Relaxed structures from a DFT study of the aqueous cleavage of the Si-Si bond of SiH(OSiH3)2-SiH3 (a cluster model of silicon's native oxide) by water; 3 further explicit waters

They can include metastable forms and fragments. Learned potentials proposed many of the starting structures.

The reactants' complex (18 H, 6 O and 4 Si atoms, singlet), relaxed in B3LYP-D4 in a continuum of water:
28
pbc="F F F"
Si -1.266 2.801 0.523
O -0.975 1.292 -0.108
Si -0.092 0.507 -1.264
O 1.258 -0.121 -0.551
Si 2.611 0.36 0.285
Si 0.524 1.985 -2.986
O 0.773 -2.942 0.192
O -1.987 -3.006 -0.043
O 0.463 -1.682 2.637
O -1.981 -0.834 1.652
H -0.413 2.998 1.717
H -2.695 2.868 0.895
H -0.945 3.821 -0.504
H -0.895 -0.646 -1.716
H 3.321 -0.863 0.712
H 3.471 1.172 -0.608
H 2.207 1.167 1.459
H 1.259 1.232 -4.035
H -0.683 2.61 -3.588
H 1.407 3.053 -2.449
H 1.016 -2.109 -0.25
H -0.197 -3.031 0.023
H -2.285 -2.721 -0.92
H -2.089 -2.206 0.533
H 0.652 -2.231 1.837
H 0.419 -2.309 3.375
H -1.135 -1.084 2.096
H -1.743 -0.077 1.088

The products' complex (18 H, 6 O and 4 Si atoms, singlet), relaxed in B3LYP-D4 in a continuum of water:
28
pbc="F F F"
Si -1.394 -1.339 2.454
O 0.034 -1.855 1.822
Si 1.205 -1.91 0.693
O 0.603 -2.408 -0.735
Si -0.526 -2.41 -1.932
Si -1.915 1.246 -0.79
O 1.876 -0.429 0.536
O 1.098 1.888 1.852
O 1.153 3.196 -0.564
O 1.975 0.883 -1.748
H -2.498 -1.627 1.509
H -1.335 0.121 2.709
H -1.619 -2.059 3.728
H 2.209 -2.882 1.145
H -0.364 -1.197 -2.771
H -1.887 -2.423 -1.344
H -0.319 -3.621 -2.758
H -2.079 2.368 0.165
H -3.209 0.54 -0.953
H -1.463 1.761 -2.104
H 1.338 1.006 1.486
H -0.911 0.296 -0.262
H 0.198 1.78 2.194
H 1.117 2.822 0.352
H 1.834 3.885 -0.531
H 1.671 1.769 -1.421
H 1.92 0.012 -0.367
H 1.287 0.587 -2.364

An intermediate (18 H, 6 O and 4 Si atoms, singlet), relaxed in B3LYP-D4 in a continuum of water:
28
pbc="F F F"
Si 2.138 0.278 2.002
O 0.79 0.382 1.062
Si 0.8 0.161 -0.792
O 0.809 -0.006 -2.576
Si 1.96 -0.442 -3.641
Si -0.465 -1.816 -0.671
O -2.774 -1.388 2.521
O 0.01 1.667 -0.917
O -2.288 2.294 0.342
O -1.393 0.803 2.213
H 1.714 0.423 3.417
H 2.815 -1.035 1.839
H 3.117 1.347 1.677
H 2.296 0.136 -0.727
H 1.395 -0.403 -5.015
H 3.137 0.471 -3.593
H 2.462 -1.823 -3.388
H -0.739 -2.355 0.695
H 0.209 -2.915 -1.423
H -1.795 -1.623 -1.323
H -2.371 -2.087 1.978
H -3.682 -1.307 2.187
H -1.937 -0.048 2.307
H -0.116 1.897 -1.851
H -1.451 2.147 -0.177
H -2.303 3.239 0.556
H -0.472 0.581 1.751
H -1.866 1.424 1.547

An intermediate (18 H, 6 O and 4 Si atoms, singlet), relaxed in B3LYP-D4 in a continuum of water:
28
pbc="F F F"
Si -2.827 -1.922 1.72
O -1.236 -2.212 1.408
Si 0.301 -1.708 1.259
O 0.493 -0.268 1.999
Si 0.726 1.359 1.865
Si 3.328 -0.028 -1.001
O -2.349 1.132 0.012
O 0.609 1.577 -2.876
O 0.61 -1.564 -0.349
O -0.981 -0.11 -1.78
H -3.396 -3.137 2.347
H -3.538 -1.639 0.452
H -2.964 -0.771 2.643
H 1.19 -2.688 1.897
H 2.005 1.712 2.522
H -0.39 2.052 2.55
H 0.767 1.76 0.44
H 3.132 1.174 -1.933
H 3.976 0.742 0.139
H 4.595 -0.559 -1.654
H -2.19 2.09 0.001
H -1.548 0.405 -1.102
H 1.51 1.395 -2.536
H 0.678 1.479 -3.84
H -3.307 1.034 -0.104
H 1.542 -1.136 -0.593
H -0.378 -0.733 -1.241
H -0.359 0.564 -2.246
